Relaxed crystal structures

Bi3S4Br (C2/m), relaxed in r2SCAN+rVV10:
{"group": "C2/m", "cell": {"a": 12.969, "b": 4.017, "c": 8.354, "beta": 112.41}, "sites": [["Bi", "2a", 0, 0, 0], ["Bi", "4i", 0.2068, 0, 0.7181], ["S", "4i", 0.1693, 0, 0.3314], ["S", "4i", 0.3642, 0, 0.0526], ["Br", "2d", 0, 0.5, 0.5]]}

RbTlBi2S4 (R-3m), relaxed in r2SCAN+rVV10:
{"group": "R-3m", "cell": {"a": 4.115, "c": 45.079}, "sites": [["Rb", "3a", 0, 0, 0], ["Tl", "3b", 0, 0, 0.5], ["Bi", "6c", 0, 0, 0.2482], ["S", "6c", 0, 0, 0.1199], ["S", "6c", 0, 0, 0.3838]]}

Bi4Se3S3 (Pmn21), relaxed in r2SCAN+rVV10:
{"group": "Pmn2_1", "cell": {"a": 4.063, "b": 11.556, "c": 11.314}, "sites": [["Bi", "2a", 0, 0.2585, 0.167], ["Bi", "2a", 0, 0.5885, 0.9642], ["Bi", "2a", 0, 0.7706, 0.3327], ["Bi", "2a", 0, 0.0868, 0.5439], ["S", "2a", 0, 0.6349, 0.5564], ["S", "2a", 0, 0.1244, 0.9475], ["S", "2a", 0, 0.9666, 0.1991], ["Se", "2a", 0, 0.47, 0.3004], ["Se", "2a", 0, 0.8062, 0.8724], ["Se", "2a", 0, 0.3034, 0.6392]]}

Bi4Se3S3 (P21/m), relaxed in r2SCAN+rVV10:
{"group": "P2_1/m", "cell": {"a": 11.565, "b": 4.06, "c": 11.32, "beta": 89.86}, "sites": [["Bi", "2e", 0.5129, 0.25, 0.166], ["Bi", "2e", 0.6625, 0.75, 0.4621], ["S", "2e", 0.6203, 0.75, 0.0534], ["Se", "2e", 0.7228, 0.25, 0.2977], ["Se", "2e", 0.4463, 0.75, 0.3656], ["Bi", "2e", 0.0178, 0.25, 0.3311], ["Bi", "2e", 0.162, 0.75, 0.0413], ["S", "2e", 0.121, 0.75, 0.4447], ["S", "2e", 0.2136, 0.25, 0.1959], ["Se", "2e", 0.9444, 0.75, 0.1325]]}
